Relaxed crystal structures

InAl3P4 (P-43m), relaxed in r2SCAN:
{"group": "P-43m", "cell": {"a": 5.58}, "sites": [["In", "1a", 0, 0, 0], ["Al", "3c", 0, 0.5, 0.5], ["P", "4e", 0.261, 0.261, 0.261]]}
